Relaxed surfaces of ScTc2 (P63/mmc)

Miller indices refer to the conventional cell with roughly a = 5.2 Å, c = 8.6 Å. A slab's termination, or an adsorbate's site, needn't be the most stable one. Unless it was free, the lattice is the bulk crystal's, which may come from another functional.

A (0001) slab (8 Sc and 16 Tc atoms), relaxed in RPBE:
24
Lattice="5.2581 0 0 0 9.1072 0 0 0 23.5523" pbc="T T F"
Tc 0 9.041 7.743
Sc 2.629 7.526 8.099
Sc 0 3.107 8.167
Tc 1.39 0.834 9.535
Tc 3.868 0.834 9.535
Tc 0 7.427 9.537
Tc 2.629 3.074 9.639
Tc 1.313 5.281 9.656
Tc 3.945 5.281 9.656
Sc 2.629 7.589 11.226
Sc 0 3.033 11.265
Tc 0 0.015 11.627
Tc 2.629 4.539 11.925
Sc 2.629 1.52 12.287
Sc 0 6.072 12.327
Tc 0 1.48 13.913
Tc 1.316 8.38 13.896
Tc 3.942 8.38 13.896
Tc 1.239 3.719 14.017
Tc 4.019 3.719 14.017
Tc 2.629 6.234 14.015
Sc 2.629 1.447 15.385
Sc 0 6.135 15.453
Tc 2.629 4.62 15.809

A (0001) slab with N added as an adsorbate (1 N, 8 Sc and 16 Tc atoms), relaxed in RPBE with the first 15 atoms held:
25
Lattice="5.2581 0 0 0 9.1072 0 0 0 23.5523" pbc="T T F"
Tc 0 9.041 6.493
Sc 2.629 7.526 6.849
Sc 0 3.107 6.917
Tc 1.39 0.834 8.285
Tc 3.868 0.834 8.285
Tc 0 7.427 8.287
Tc 2.629 3.074 8.389
Tc 1.313 5.281 8.406
Tc 3.945 5.281 8.406
Sc 0 3.033 10.015
Sc 2.629 7.589 9.976
Tc 0 0.015 10.377
Tc 2.629 4.539 10.675
Sc 2.629 1.52 11.037
Sc 0 6.072 11.077
Tc 0 1.487 12.651
Tc 1.243 3.76 12.706
Tc 4.015 3.76 12.706
Tc 2.629 6.298 12.726
Tc 1.305 8.398 12.674
Tc 3.953 8.398 12.674
Sc 0 6.094 14.229
Sc 2.629 1.533 14.354
Tc 2.629 4.432 14.69
N 2.629 3.032 15.749

A (0001) slab with N added as an adsorbate (1 N, 8 Sc and 16 Tc atoms), relaxed in RPBE with the first 15 atoms held:
25
Lattice="5.2581 0 0 0 9.1072 0 0 0 23.5523" pbc="T T F"
Tc 0 9.041 6.493
Sc 2.629 7.526 6.849
Sc 0 3.107 6.917
Tc 1.39 0.834 8.285
Tc 3.868 0.834 8.285
Tc 0 7.427 8.287
Tc 2.629 3.074 8.389
Tc 1.313 5.281 8.406
Tc 3.945 5.281 8.406
Sc 0 3.033 10.015
Sc 2.629 7.589 9.976
Tc 0 0.015 10.377
Tc 2.629 4.539 10.675
Sc 2.629 1.52 11.037
Sc 0 6.072 11.077
Tc 3.913 8.343 12.459
Tc 0.237 1.493 12.716
Tc 2.571 6.201 12.734
Tc 1.38 8.377 12.672
Tc 1.244 3.764 12.787
Tc 4.106 3.83 12.797
N 4.955 8.893 14.08
Sc 3.244 1.313 14.177
Sc 5.16 6.634 14.277
Tc 2.754 4.652 14.573

A (0001) slab with O added as an adsorbate (1 O, 8 Sc and 16 Tc atoms), relaxed in RPBE with the first 15 atoms held:
25
Lattice="5.2581 0 0 0 9.1072 0 0 0 23.5523" pbc="T T F"
Tc 0 9.041 6.493
Sc 2.629 7.526 6.849
Sc 0 3.107 6.917
Tc 1.39 0.834 8.285
Tc 3.868 0.834 8.285
Tc 0 7.427 8.287
Tc 2.629 3.074 8.389
Tc 1.313 5.281 8.406
Tc 3.945 5.281 8.406
Sc 0 3.033 10.015
Sc 2.629 7.589 9.976
Tc 0 0.015 10.377
Tc 2.629 4.539 10.675
Sc 2.629 1.52 11.037
Sc 0 6.072 11.077
Tc 0.001 1.475 12.652
Tc 1.249 3.731 12.713
Tc 4.009 3.731 12.712
Tc 2.629 6.269 12.733
Tc 1.299 8.357 12.679
Tc 3.96 8.358 12.679
Sc 0 6.03 14.207
Sc 2.63 1.474 14.354
Tc 2.629 4.366 14.638
O 2.629 2.851 15.767
